Relaxed structures from a DFT study of the Nb adatom on Nb/Si-terminated C40 NbSi2(11-20)

They can include metastable forms and reference structures, such as a clean host or a free molecule. Learned potentials proposed many of the starting structures, and made any amorphous part.

A slab (48 Nb and 96 Si atoms), relaxed in r2SCAN with the first 48 atoms held:
144
Lattice="13.1637 -8.3039 0 13.1637 8.3039 0 0 0 23" pbc="T T F"
Si 12.067 -5.468 6.5
Si 5.485 -2.836 6.5
Si 12.067 -2.836 6.5
Si 18.649 -2.836 6.5
Nb 5.485 0 6.5
Nb 12.067 0 6.5
Nb 18.649 0 6.5
Nb 25.23 0 6.5
Si 5.485 2.836 6.5
Si 12.067 2.836 6.5
Si 18.649 2.836 6.5
Si 12.067 5.468 6.5
Si 9.873 -4.81 7.64
Si 16.455 -4.81 7.64
Si 7.679 -3.494 7.64
Si 14.261 -3.494 7.64
Si 9.873 3.494 7.64
Si 16.455 3.494 7.64
Si 7.679 4.81 7.64
Si 14.261 4.81 7.64
Nb 14.261 -6.228 7.699
Nb 3.291 -2.076 7.699
Nb 9.873 -2.076 7.699
Nb 16.455 -2.076 7.699
Nb 7.679 2.076 7.699
Nb 14.261 2.076 7.699
Nb 20.843 2.076 7.699
Nb 9.873 6.228 7.699
Si 1.097 -0.658 7.757
Si 7.679 -0.658 7.757
Si 14.261 -0.658 7.757
Si 20.843 -0.658 7.757
Si 3.291 0.658 7.757
Si 9.873 0.658 7.757
Si 16.455 0.658 7.757
Si 23.036 0.658 7.757
Si 12.067 -6.988 8.897
Nb 12.067 -4.152 8.897
Nb 18.649 -4.152 8.897
Si 5.485 -1.316 8.897
Si 12.067 -1.316 8.897
Si 18.649 -1.316 8.897
Si 5.485 1.316 8.897
Si 12.067 1.316 8.897
Si 18.649 1.316 8.897
Nb 12.067 4.152 8.897
Nb 18.649 4.152 8.897
Si 12.067 6.988 8.897
Si 3.296 -0.66 9.982
Si 9.878 -0.66 9.982
Si 16.46 -0.66 9.982
Si 23.042 -0.66 9.982
Si 1.092 0.66 9.982
Si 7.674 0.66 9.982
Si 14.256 0.66 9.982
Si 20.837 0.66 9.982
Nb 9.875 -6.225 10.088
Si 7.693 -4.819 10.085
Si 14.274 -4.819 10.085
Si 9.859 -3.485 10.085
Si 16.441 -3.485 10.085
Nb 7.676 -2.079 10.088
Nb 14.258 -2.078 10.088
Nb 20.84 -2.079 10.088
Nb 3.294 2.079 10.088
Nb 9.875 2.079 10.088
Nb 16.457 2.078 10.088
Si 7.692 3.485 10.085
Si 14.274 3.485 10.085
Si 9.859 4.819 10.085
Si 16.441 4.819 10.085
Nb 14.258 6.225 10.088
Si 12.055 -5.461 11.317
Si 5.496 -2.843 11.317
Si 12.078 -2.843 11.317
Si 18.66 -2.843 11.317
Nb 5.485 0 11.318
Nb 12.067 0 11.318
Nb 18.649 0 11.318
Nb 25.23 0 11.318
Si 5.474 2.843 11.317
Si 12.055 2.843 11.317
Si 18.637 2.843 11.317
Si 12.078 5.461 11.317
Si 9.863 -4.806 12.42
Si 16.445 -4.806 12.42
Si 7.689 -3.498 12.42
Si 14.271 -3.498 12.42
Si 9.863 3.498 12.42
Si 16.445 3.498 12.42
Si 7.689 4.806 12.42
Si 14.271 4.806 12.42
Nb 14.275 -6.23 12.459
Nb 9.858 -2.074 12.459
Nb 16.44 -2.074 12.459
Nb 23.022 -2.074 12.459
Si 1.1 -0.659 12.527
Si 7.682 -0.659 12.527
Si 14.264 -0.659 12.527
Si 20.846 -0.659 12.527
Si 3.288 0.659 12.527
Si 9.87 0.659 12.527
Si 16.451 0.659 12.527
Si 23.033 0.659 12.527
Nb 7.694 2.074 12.459
Nb 14.276 2.074 12.459
Nb 20.857 2.074 12.459
Nb 16.44 6.23 12.459
Si 12.1 -6.921 13.738
Nb 12.067 -4.152 13.678
Nb 18.649 -4.152 13.678
Si 5.451 -1.383 13.738
Si 12.033 -1.383 13.738
Si 18.615 -1.383 13.738
Si 5.519 1.383 13.738
Si 12.1 1.383 13.738
Si 18.682 1.383 13.738
Nb 12.067 4.152 13.678
Nb 18.649 4.152 13.678
Si 12.033 6.921 13.738
Nb 16.4 -6.227 14.742
Nb 7.734 -2.077 14.742
Nb 14.315 -2.077 14.742
Nb 20.897 -2.077 14.742
Nb 9.818 2.077 14.742
Nb 16.4 2.077 14.742
Nb 22.982 2.077 14.742
Nb 14.315 6.227 14.742
Si 7.714 -4.827 14.843
Si 14.296 -4.827 14.843
Si 9.837 -3.477 14.843
Si 16.419 -3.477 14.843
Si 3.283 -0.61 14.754
Si 9.865 -0.61 14.754
Si 16.447 -0.61 14.754
Si 23.029 -0.61 14.754
Si 1.105 0.61 14.754
Si 7.686 0.61 14.754
Si 14.268 0.61 14.754
Si 20.85 0.61 14.754
Si 7.714 3.477 14.843
Si 14.296 3.477 14.843
Si 9.837 4.827 14.843
Si 16.419 4.827 14.843

A slab (49 Nb and 96 Si atoms), relaxed in r2SCAN with the first 48 atoms held:
145
Lattice="13.1637 -8.3039 0 13.1637 8.3039 0 0 0 23" pbc="T T F"
Si 12.067 -5.468 6.5
Si 5.485 -2.836 6.5
Si 12.067 -2.836 6.5
Si 18.649 -2.836 6.5
Nb 5.485 0 6.5
Nb 12.067 0 6.5
Nb 18.649 0 6.5
Nb 25.23 0 6.5
Si 5.485 2.836 6.5
Si 12.067 2.836 6.5
Si 18.649 2.836 6.5
Si 12.067 5.468 6.5
Si 9.873 -4.81 7.64
Si 16.455 -4.81 7.64
Si 7.679 -3.494 7.64
Si 14.261 -3.494 7.64
Si 9.873 3.494 7.64
Si 16.455 3.494 7.64
Si 7.679 4.81 7.64
Si 14.261 4.81 7.64
Nb 14.261 -6.228 7.699
Nb 3.291 -2.076 7.699
Nb 9.873 -2.076 7.699
Nb 16.455 -2.076 7.699
Nb 7.679 2.076 7.699
Nb 14.261 2.076 7.699
Nb 20.843 2.076 7.699
Nb 9.873 6.228 7.699
Si 1.097 -0.658 7.757
Si 7.679 -0.658 7.757
Si 14.261 -0.658 7.757
Si 20.843 -0.658 7.757
Si 3.291 0.658 7.757
Si 9.873 0.658 7.757
Si 16.455 0.658 7.757
Si 23.036 0.658 7.757
Si 12.067 -6.988 8.897
Nb 12.067 -4.152 8.897
Nb 18.649 -4.152 8.897
Si 5.485 -1.316 8.897
Si 12.067 -1.316 8.897
Si 18.649 -1.316 8.897
Si 5.485 1.316 8.897
Si 12.067 1.316 8.897
Si 18.649 1.316 8.897
Nb 12.067 4.152 8.897
Nb 18.649 4.152 8.897
Si 12.067 6.988 8.897
Si 3.276 -0.671 9.982
Si 9.87 -0.659 9.981
Si 16.452 -0.66 9.979
Si 23.052 -0.658 9.989
Si 1.1 0.659 9.981
Si 7.694 0.671 9.982
Si 14.246 0.658 9.989
Si 20.845 0.659 9.978
Nb 9.883 -6.222 10.094
Si 7.697 -4.817 10.082
Si 14.272 -4.823 10.097
Si 9.861 -3.481 10.097
Si 16.437 -3.487 10.082
Nb 7.674 -2.079 10.091
Nb 14.251 -2.082 10.094
Nb 20.844 -2.076 10.078
Nb 3.296 2.079 10.091
Nb 9.878 2.081 10.096
Nb 16.453 2.076 10.078
Si 7.682 3.473 10.11
Si 14.278 3.491 10.088
Si 9.856 4.813 10.088
Si 16.451 4.831 10.11
Nb 14.255 6.223 10.096
Nb 5.485 0 11.182
Si 12.072 -5.466 11.331
Si 12.062 -2.838 11.331
Si 18.653 -2.837 11.291
Nb 12.039 -0.001 11.333
Nb 18.648 0 11.319
Nb 25.258 0.001 11.333
Si 12.05 2.846 11.319
Si 18.644 2.836 11.291
Si 12.083 5.457 11.319
Si 5.503 -2.826 11.353
Si 5.468 2.826 11.353
Si 9.856 -4.798 12.425
Si 14.278 -3.506 12.425
Nb 16.439 -2.062 12.437
Nb 20.858 2.062 12.437
Si 9.847 3.477 12.436
Si 16.444 3.489 12.395
Si 7.69 4.815 12.395
Si 14.286 4.827 12.437
Nb 14.313 -6.244 12.483
Si 16.479 -4.804 12.451
Si 7.655 -3.5 12.452
Nb 3.338 -2.083 12.53
Nb 9.82 -2.06 12.483
Nb 23.029 -2.076 12.459
Si 7.604 -0.673 12.484
Si 14.255 -0.666 12.526
Si 20.864 -0.655 12.508
Si 3.365 0.673 12.483
Si 16.433 0.655 12.508
Si 23.042 0.665 12.525
Nb 7.633 2.083 12.53
Nb 14.268 2.076 12.459
Si 1.153 -0.678 12.555
Si 9.816 0.678 12.555
Si 12.111 -6.905 13.736
Nb 12.067 -4.152 13.683
Nb 18.664 -4.042 13.718
Si 12.023 -1.399 13.736
Si 18.61 -1.326 13.742
Si 18.687 1.326 13.742
Si 12.104 1.382 13.737
Nb 18.633 4.041 13.719
Nb 12.066 4.152 13.664
Si 12.029 6.921 13.738
Nb 5.484 0.001 13.974
Nb 7.646 -2.084 14.744
Nb 14.291 -2.087 14.744
Nb 20.914 -2.065 14.719
Si 16.426 -0.622 14.748
Si 20.871 0.622 14.748
Nb 3.325 2.085 14.745
Nb 16.383 2.066 14.718
Nb 23.006 2.086 14.744
Si 7.743 -4.86 14.811
Si 14.315 -4.839 14.847
Si 9.819 -3.466 14.848
Si 16.39 -3.444 14.809
Si 9.901 -0.628 14.836
Si 23.047 -0.597 14.752
Si 1.069 0.629 14.837
Si 14.25 0.597 14.752
Nb 9.88 2.096 14.77
Nb 14.253 6.208 14.771
Si 3.159 -0.647 14.88
Si 7.81 0.646 14.88
Si 14.21 3.397 14.88
Si 7.814 3.584 14.87
Si 16.319 4.721 14.871
Si 9.923 4.908 14.88
Si 5.06 -2.174 15.112
Si 5.911 2.175 15.113

A slab (49 Nb and 96 Si atoms), relaxed in r2SCAN with the first 48 atoms held:
145
Lattice="13.1637 -8.3039 0 13.1637 8.3039 0 0 0 23" pbc="T T F"
Si 12.067 -5.468 6.5
Si 5.485 -2.836 6.5
Si 12.067 -2.836 6.5
Si 18.649 -2.836 6.5
Nb 5.485 0 6.5
Nb 12.067 0 6.5
Nb 18.649 0 6.5
Nb 25.23 0 6.5
Si 5.485 2.836 6.5
Si 12.067 2.836 6.5
Si 18.649 2.836 6.5
Si 12.067 5.468 6.5
Si 9.873 -4.81 7.64
Si 16.455 -4.81 7.64
Si 7.679 -3.494 7.64
Si 14.261 -3.494 7.64
Si 9.873 3.494 7.64
Si 16.455 3.494 7.64
Si 7.679 4.81 7.64
Si 14.261 4.81 7.64
Nb 14.261 -6.228 7.699
Nb 3.291 -2.076 7.699
Nb 9.873 -2.076 7.699
Nb 16.455 -2.076 7.699
Nb 7.679 2.076 7.699
Nb 14.261 2.076 7.699
Nb 20.843 2.076 7.699
Nb 9.873 6.228 7.699
Si 1.097 -0.658 7.757
Si 7.679 -0.658 7.757
Si 14.261 -0.658 7.757
Si 20.843 -0.658 7.757
Si 3.291 0.658 7.757
Si 9.873 0.658 7.757
Si 16.455 0.658 7.757
Si 23.036 0.658 7.757
Si 12.067 -6.988 8.897
Nb 12.067 -4.152 8.897
Nb 18.649 -4.152 8.897
Si 5.485 -1.316 8.897
Si 12.067 -1.316 8.897
Si 18.649 -1.316 8.897
Si 5.485 1.316 8.897
Si 12.067 1.316 8.897
Si 18.649 1.316 8.897
Nb 12.067 4.152 8.897
Nb 18.649 4.152 8.897
Si 12.067 6.988 8.897
Si 3.29 -0.666 9.984
Si 9.878 -0.654 9.981
Si 16.452 -0.663 9.982
Si 23.043 -0.659 9.986
Si 1.09 0.654 9.986
Si 7.674 0.666 9.984
Si 14.259 0.659 9.992
Si 20.849 0.665 9.977
Nb 9.881 -6.223 10.085
Si 7.7 -4.81 10.071
Si 14.272 -4.824 10.086
Si 9.862 -3.476 10.081
Si 16.436 -3.488 10.086
Nb 7.677 -2.072 10.082
Nb 14.254 -2.083 10.085
Nb 20.842 -2.076 10.091
Nb 3.297 2.074 10.088
Nb 9.878 2.083 10.096
Nb 16.46 2.068 10.1
Si 7.695 3.488 10.085
Si 14.274 3.472 10.091
Si 9.863 4.822 10.094
Si 16.438 4.809 10.091
Nb 14.253 6.214 10.098
Si 12.055 -5.456 11.315
Si 18.656 -2.852 11.286
Si 5.498 -2.835 11.314
Si 12.074 -2.836 11.31
Nb 5.479 0.008 11.321
Nb 12.066 0.007 11.32
Nb 18.641 0.017 11.268
Nb 25.225 -0.008 11.325
Si 12.068 2.831 11.338
Si 5.469 2.854 11.329
Si 18.648 2.867 11.28
Si 12.072 5.455 11.34
Si 9.864 -4.794 12.404
Si 16.438 -4.819 12.422
Si 7.696 -3.482 12.409
Si 14.26 -3.511 12.417
Nb 20.867 2.097 12.434
Si 9.863 3.502 12.434
Si 16.453 3.472 12.437
Si 7.681 4.807 12.42
Si 14.273 4.779 12.432
Nb 14.272 -6.243 12.453
Nb 9.856 -2.06 12.453
Nb 16.458 -2.1 12.469
Nb 23.002 -2.059 12.481
Si 1.094 -0.674 12.531
Si 14.261 -0.705 12.529
Si 7.683 -0.647 12.524
Si 20.837 -0.629 12.513
Si 3.28 0.646 12.53
Si 9.868 0.678 12.53
Si 23.052 0.679 12.545
Nb 14.299 2.032 12.503
Nb 7.685 2.084 12.458
Nb 16.433 6.215 12.465
Si 16.472 0.565 12.667
Si 18.683 -1.345 13.555
Si 18.678 1.457 13.608
Nb 12.04 -4.139 13.667
Nb 18.631 -4.099 13.7
Si 5.443 -1.374 13.733
Si 11.997 -1.319 13.732
Si 5.506 1.405 13.739
Nb 12.074 4.13 13.704
Nb 18.669 4.166 13.662
Si 12.109 -6.918 13.756
Si 12.123 1.342 13.787
Si 12.032 6.901 13.768
Nb 9.848 -6.183 14.732
Nb 16.385 -6.246 14.739
Nb 14.201 -2.162 14.73
Nb 7.716 -2.068 14.737
Si 20.918 0.688 14.735
Nb 14.328 6.197 14.745
Si 14.238 -4.887 14.837
Si 7.726 -4.81 14.835
Si 9.831 -3.45 14.842
Nb 20.842 -2.053 14.759
Si 3.283 -0.628 14.771
Si 9.827 -0.595 14.754
Si 23.032 -0.608 14.809
Si 14.435 0.498 14.777
Si 1.095 0.588 14.756
Si 7.664 0.622 14.758
Nb 16.497 2.046 14.811
Nb 9.806 2.085 14.751
Si 7.699 3.49 14.844
Si 9.813 4.836 14.835
Si 16.441 4.8 14.842
Si 14.338 3.451 14.853
Si 16.331 -3.595 14.952
Nb 16.601 -1.007 15.135
Si 18.818 0.116 15.66

A slab (49 Nb and 96 Si atoms), relaxed in r2SCAN with the first 48 atoms held:
145
Lattice="13.1637 -8.3039 0 13.1637 8.3039 0 0 0 23" pbc="T T F"
Si 12.067 -5.468 6.5
Si 5.485 -2.836 6.5
Si 12.067 -2.836 6.5
Si 18.649 -2.836 6.5
Nb 5.485 0 6.5
Nb 12.067 0 6.5
Nb 18.649 0 6.5
Nb 25.23 0 6.5
Si 5.485 2.836 6.5
Si 12.067 2.836 6.5
Si 18.649 2.836 6.5
Si 12.067 5.468 6.5
Si 9.873 -4.81 7.64
Si 16.455 -4.81 7.64
Si 7.679 -3.494 7.64
Si 14.261 -3.494 7.64
Si 9.873 3.494 7.64
Si 16.455 3.494 7.64
Si 7.679 4.81 7.64
Si 14.261 4.81 7.64
Nb 14.261 -6.228 7.699
Nb 3.291 -2.076 7.699
Nb 9.873 -2.076 7.699
Nb 16.455 -2.076 7.699
Nb 7.679 2.076 7.699
Nb 14.261 2.076 7.699
Nb 20.843 2.076 7.699
Nb 9.873 6.228 7.699
Si 1.097 -0.658 7.757
Si 7.679 -0.658 7.757
Si 14.261 -0.658 7.757
Si 20.843 -0.658 7.757
Si 3.291 0.658 7.757
Si 9.873 0.658 7.757
Si 16.455 0.658 7.757
Si 23.036 0.658 7.757
Si 12.067 -6.988 8.897
Nb 12.067 -4.152 8.897
Nb 18.649 -4.152 8.897
Si 5.485 -1.316 8.897
Si 12.067 -1.316 8.897
Si 18.649 -1.316 8.897
Si 5.485 1.316 8.897
Si 12.067 1.316 8.897
Si 18.649 1.316 8.897
Nb 12.067 4.152 8.897
Nb 18.649 4.152 8.897
Si 12.067 6.988 8.897
Si 3.298 -0.653 9.984
Si 9.876 -0.661 9.984
Si 16.459 -0.662 9.982
Si 23.05 -0.651 9.979
Si 1.093 0.665 9.983
Si 7.674 0.657 9.985
Si 14.251 0.666 9.979
Si 20.837 0.661 9.973
Nb 9.877 -6.222 10.092
Nb 16.458 -6.219 10.085
Si 7.687 -4.82 10.1
Si 14.266 -4.818 10.095
Si 9.858 -3.485 10.092
Si 16.417 -3.488 10.059
Nb 7.674 -2.078 10.095
Nb 14.248 -2.074 10.09
Nb 20.852 -2.078 10.08
Nb 9.878 2.078 10.091
Nb 16.454 2.074 10.113
Si 7.698 3.478 10.071
Si 14.282 3.491 10.08
Si 9.865 4.819 10.086
Si 16.445 4.819 10.088
Nb 14.265 6.23 10.086
Si 18.633 -2.924 11.21
Si 12.055 -5.454 11.329
Si 5.494 -2.844 11.327
Si 12.07 -2.841 11.321
Nb 5.486 -0.005 11.323
Nb 12.061 0.002 11.319
Nb 18.653 0.003 11.318
Nb 25.234 0.011 11.322
Si 5.479 2.82 11.311
Si 18.629 2.841 11.337
Si 12.061 2.853 11.309
Si 12.086 5.475 11.311
Si 9.848 -4.808 12.433
Si 16.45 -4.782 12.401
Si 7.685 -3.496 12.431
Si 14.263 -3.477 12.434
Nb 16.455 -2.071 12.413
Si 9.872 3.489 12.42
Si 16.449 3.507 12.442
Si 7.733 4.791 12.402
Si 14.272 4.824 12.417
Nb 14.288 -6.202 12.485
Nb 3.272 -2.054 12.451
Nb 9.862 -2.074 12.472
Nb 23.04 -2.072 12.465
Si 7.677 -0.663 12.533
Si 14.27 -0.696 12.49
Si 1.104 -0.633 12.53
Si 20.965 -0.578 12.475
Si 9.858 0.648 12.539
Si 3.288 0.669 12.522
Si 23.077 0.724 12.543
Nb 7.695 2.077 12.46
Nb 14.279 2.086 12.459
Nb 20.824 2.072 12.491
Si 16.42 0.63 12.59
Si 19.003 -1.639 13.242
Nb 12.058 -4.142 13.685
Nb 18.666 -4.15 13.673
Si 5.517 1.394 13.748
Si 12.024 1.451 13.684
Nb 18.648 4.145 13.701
Nb 12.064 4.179 13.666
Si 12.049 6.943 13.737
Si 12.12 -6.892 13.764
Si 5.446 -1.381 13.757
Si 12.042 -1.38 13.775
Si 18.671 1.428 13.928
Si 14.07 0.61 14.587
Nb 16.394 -6.183 14.719
Nb 20.94 -2.076 14.742
Nb 14.325 6.252 14.739
Si 16.454 -3.434 14.838
Nb 7.73 -2.076 14.751
Nb 14.357 -1.982 14.808
Nb 17.309 -0.833 14.77
Si 3.297 -0.584 14.756
Si 9.867 -0.61 14.785
Si 23.061 -0.593 14.761
Si 1.12 0.626 14.772
Si 7.673 0.598 14.761
Si 20.874 0.59 14.778
Nb 9.795 2.075 14.764
Nb 16.311 2.077 14.807
Nb 22.989 2.084 14.764
Si 7.712 3.471 14.848
Si 14.279 3.556 14.848
Si 9.852 4.806 14.837
Si 16.425 4.849 14.836
Si 7.718 -4.82 14.879
Si 14.305 -4.727 14.856
Si 9.838 -3.465 14.86
Si 15.466 0.024 16.26

A slab (49 Nb and 96 Si atoms), relaxed in r2SCAN with the first 48 atoms held:
145
Lattice="13.1637 -8.3039 0 13.1637 8.3039 0 0 0 23" pbc="T T F"
Si 12.067 -5.468 6.5
Si 5.485 -2.836 6.5
Si 12.067 -2.836 6.5
Si 18.649 -2.836 6.5
Nb 5.485 0 6.5
Nb 12.067 0 6.5
Nb 18.649 0 6.5
Nb 25.23 0 6.5
Si 5.485 2.836 6.5
Si 12.067 2.836 6.5
Si 18.649 2.836 6.5
Si 12.067 5.468 6.5
Si 9.873 -4.81 7.64
Si 16.455 -4.81 7.64
Si 7.679 -3.494 7.64
Si 14.261 -3.494 7.64
Si 9.873 3.494 7.64
Si 16.455 3.494 7.64
Si 7.679 4.81 7.64
Si 14.261 4.81 7.64
Nb 14.261 -6.228 7.699
Nb 3.291 -2.076 7.699
Nb 9.873 -2.076 7.699
Nb 16.455 -2.076 7.699
Nb 7.679 2.076 7.699
Nb 14.261 2.076 7.699
Nb 20.843 2.076 7.699
Nb 9.873 6.228 7.699
Si 1.097 -0.658 7.757
Si 7.679 -0.658 7.757
Si 14.261 -0.658 7.757
Si 20.843 -0.658 7.757
Si 3.291 0.658 7.757
Si 9.873 0.658 7.757
Si 16.455 0.658 7.757
Si 23.036 0.658 7.757
Si 12.067 -6.988 8.897
Nb 12.067 -4.152 8.897
Nb 18.649 -4.152 8.897
Si 5.485 -1.316 8.897
Si 12.067 -1.316 8.897
Si 18.649 -1.316 8.897
Si 5.485 1.316 8.897
Si 12.067 1.316 8.897
Si 18.649 1.316 8.897
Nb 12.067 4.152 8.897
Nb 18.649 4.152 8.897
Si 12.067 6.988 8.897
Si 3.294 -0.66 9.981
Si 9.879 -0.66 9.983
Si 16.453 -0.665 9.987
Si 23.044 -0.663 9.98
Si 1.092 0.659 9.985
Si 7.675 0.659 9.985
Si 14.255 0.656 9.985
Si 20.851 0.664 9.972
Nb 9.879 -6.226 10.092
Nb 16.457 -6.223 10.089
Si 7.696 -4.818 10.083
Si 14.272 -4.816 10.092
Si 9.862 -3.484 10.088
Si 16.437 -3.479 10.105
Nb 7.677 -2.08 10.086
Nb 14.254 -2.079 10.097
Nb 20.842 -2.081 10.082
Nb 9.877 2.077 10.089
Nb 16.456 2.077 10.088
Si 7.696 3.483 10.077
Si 14.275 3.484 10.086
Si 9.859 4.816 10.089
Si 16.44 4.817 10.077
Nb 14.257 6.222 10.087
Si 12.059 -5.459 11.321
Si 18.646 -2.851 11.286
Si 5.497 -2.84 11.312
Si 12.08 -2.842 11.321
Nb 5.483 -0.001 11.318
Nb 12.067 0 11.322
Nb 18.657 0.021 11.281
Nb 25.228 0 11.316
Si 5.471 2.841 11.324
Si 12.057 2.841 11.321
Si 18.645 2.848 11.308
Si 12.074 5.463 11.316
Si 9.865 -4.809 12.424
Si 16.449 -4.833 12.447
Si 7.691 -3.497 12.419
Si 14.272 -3.502 12.43
Nb 7.69 2.062 12.44
Si 9.855 3.488 12.424
Si 16.445 3.507 12.403
Si 7.68 4.803 12.41
Si 14.264 4.81 12.417
Nb 16.44 6.227 12.449
Nb 14.276 -6.237 12.462
Nb 9.864 -2.078 12.463
Nb 23.022 -2.08 12.466
Si 1.092 -0.673 12.521
Si 7.684 -0.67 12.521
Si 14.259 -0.662 12.549
Si 20.901 -0.635 12.478
Si 3.28 0.642 12.522
Si 9.864 0.656 12.534
Si 16.467 0.66 12.516
Si 23.055 0.672 12.535
Nb 14.285 2.068 12.471
Nb 20.861 2.075 12.468
Nb 16.455 -2.098 12.551
Si 18.779 -1.275 13.468
Nb 12.065 -4.155 13.687
Nb 18.637 -4.124 13.707
Si 5.455 -1.393 13.729
Si 5.519 1.367 13.74
Si 12.078 1.403 13.727
Si 18.677 1.44 13.738
Nb 12.059 4.159 13.676
Nb 18.648 4.158 13.672
Si 12.025 6.926 13.737
Si 12.094 -6.917 13.75
Si 12.033 -1.391 13.762
Nb 7.731 -2.081 14.742
Nb 14.302 -2.104 14.739
Nb 20.859 -2.107 14.737
Si 1.087 0.584 14.738
Si 7.684 0.602 14.745
Nb 16.392 2.127 14.727
Nb 22.965 2.07 14.744
Nb 14.293 6.222 14.743
Si 9.833 -3.483 14.845
Si 3.278 -0.649 14.753
Si 9.869 -0.617 14.761
Si 23.007 -0.608 14.764
Si 16.306 -0.454 14.754
Si 20.825 0.59 14.801
Si 14.18 0.657 14.819
Nb 3.234 2.012 14.755
Nb 9.812 2.072 14.753
Si 7.73 3.475 14.804
Si 14.278 3.488 14.832
Si 9.838 4.811 14.849
Si 16.409 4.845 14.828
Si 14.246 -4.903 14.892
Si 7.705 -4.83 14.85
Si 16.331 -3.675 14.943
Nb 18.023 -1.959 15.643

A slab (49 Nb and 96 Si atoms), relaxed in r2SCAN with the first 48 atoms held:
145
Lattice="13.1637 -8.3039 0 13.1637 8.3039 0 0 0 23" pbc="T T F"
Si 12.067 -5.468 6.5
Si 5.485 -2.836 6.5
Si 12.067 -2.836 6.5
Si 18.649 -2.836 6.5
Nb 5.485 0 6.5
Nb 12.067 0 6.5
Nb 18.649 0 6.5
Nb 25.23 0 6.5
Si 5.485 2.836 6.5
Si 12.067 2.836 6.5
Si 18.649 2.836 6.5
Si 12.067 5.468 6.5
Si 9.873 -4.81 7.64
Si 16.455 -4.81 7.64
Si 7.679 -3.494 7.64
Si 14.261 -3.494 7.64
Si 9.873 3.494 7.64
Si 16.455 3.494 7.64
Si 7.679 4.81 7.64
Si 14.261 4.81 7.64
Nb 14.261 -6.228 7.699
Nb 3.291 -2.076 7.699
Nb 9.873 -2.076 7.699
Nb 16.455 -2.076 7.699
Nb 7.679 2.076 7.699
Nb 14.261 2.076 7.699
Nb 20.843 2.076 7.699
Nb 9.873 6.228 7.699
Si 1.097 -0.658 7.757
Si 7.679 -0.658 7.757
Si 14.261 -0.658 7.757
Si 20.843 -0.658 7.757
Si 3.291 0.658 7.757
Si 9.873 0.658 7.757
Si 16.455 0.658 7.757
Si 23.036 0.658 7.757
Si 12.067 -6.988 8.897
Nb 12.067 -4.152 8.897
Nb 18.649 -4.152 8.897
Si 5.485 -1.316 8.897
Si 12.067 -1.316 8.897
Si 18.649 -1.316 8.897
Si 5.485 1.316 8.897
Si 12.067 1.316 8.897
Si 18.649 1.316 8.897
Nb 12.067 4.152 8.897
Nb 18.649 4.152 8.897
Si 12.067 6.988 8.897
Si 3.297 -0.654 9.982
Si 9.875 -0.659 9.976
Si 16.47 -0.659 9.968
Si 23.043 -0.659 9.985
Si 1.093 0.657 9.974
Si 7.675 0.66 9.979
Si 14.254 0.68 9.953
Si 20.835 0.658 9.983
Nb 16.455 -6.222 10.081
Si 7.683 -4.82 10.096
Si 14.271 -4.816 10.087
Si 9.854 -3.487 10.073
Si 16.434 -3.492 10.081
Nb 7.674 -2.077 10.086
Nb 14.263 -2.075 10.1
Nb 20.842 -2.076 10.103
Nb 9.874 2.083 10.089
Nb 16.466 2.081 10.11
Nb 23.03 2.076 10.088
Si 7.692 3.481 10.085
Si 14.278 3.484 10.108
Si 9.86 4.815 10.092
Si 16.442 4.822 10.088
Nb 14.26 6.228 10.091
Si 12.057 -5.465 11.274
Si 12.075 -2.862 11.298
Si 18.663 -2.894 11.268
Si 5.491 -2.835 11.308
Nb 5.491 -0.002 11.325
Nb 12.052 -0.005 11.317
Nb 18.656 -0.026 11.316
Nb 25.238 0.001 11.317
Si 5.474 2.822 11.314
Si 12.067 2.844 11.321
Si 18.651 2.84 11.341
Si 12.074 5.465 11.323
Si 14.296 -0.626 12.226
Nb 14.265 -6.233 12.414
Si 9.829 -4.821 12.402
Si 16.42 -4.777 12.401
Si 7.697 -3.487 12.408
Nb 16.51 -2.047 12.445
Si 9.866 3.487 12.424
Si 16.468 3.54 12.42
Si 7.69 4.785 12.44
Si 14.272 4.831 12.417
Si 14.27 -3.462 12.547
Nb 9.88 -2.081 12.457
Nb 23.012 -2.073 12.49
Nb 3.282 -2.047 12.469
Si 7.694 -0.673 12.522
Si 1.115 -0.641 12.512
Si 20.879 -0.616 12.544
Si 3.289 0.688 12.52
Si 9.839 0.651 12.505
Si 16.417 0.72 12.487
Si 23.051 0.687 12.527
Nb 7.688 2.076 12.465
Nb 20.846 2.069 12.461
Nb 14.276 2.107 12.561
Si 18.893 -1.631 13.531
Nb 12.021 -4.196 13.639
Si 12.109 -6.96 13.733
Nb 18.601 -4.194 13.685
Si 12.126 -1.319 13.737
Si 5.519 1.349 13.738
Si 12.052 1.371 13.721
Nb 12.067 4.147 13.677
Nb 18.671 4.219 13.713
Si 12.062 6.915 13.719
Si 5.465 -1.342 13.766
Si 18.929 1.738 14.231
Si 17.467 -0.204 14.543
Nb 15.027 -0.758 14.574
Nb 9.88 -6.192 14.741
Nb 16.433 -6.127 14.713
Nb 7.751 -2.074 14.744
Si 9.904 -0.617 14.733
Si 1.137 0.644 14.738
Nb 9.806 2.065 14.739
Nb 16.416 2.157 14.729
Si 14.19 -5.065 14.811
Nb 21.008 -2.078 14.795
Si 23.118 -0.571 14.776
Si 3.322 -0.533 14.768
Si 7.695 0.599 14.76
Nb 14.34 6.291 14.752
Si 7.761 -4.806 14.856
Si 9.887 -3.421 14.87
Si 16.043 -3.293 14.856
Si 20.953 0.639 14.867
Si 7.707 3.494 14.858
Si 14.34 3.691 14.882
Si 9.869 4.788 14.854
Si 16.466 4.886 14.877
Si 13.922 1.432 15.322
Nb 13.425 -2.71 15.41
